Relaxed crystal structures

ZrSiO4 (I41/amd), relaxed in r2SCAN0:
{"group": "I4_1/amd", "origin": 2, "cell": {"a": 6.587, "c": 5.954}, "sites": [["Zr", "4a", 0, 0.75, 0.125], ["Si", "4b", 0, 0.25, 0.375], ["O", "16h", 0, 0.0661, 0.1959]]}
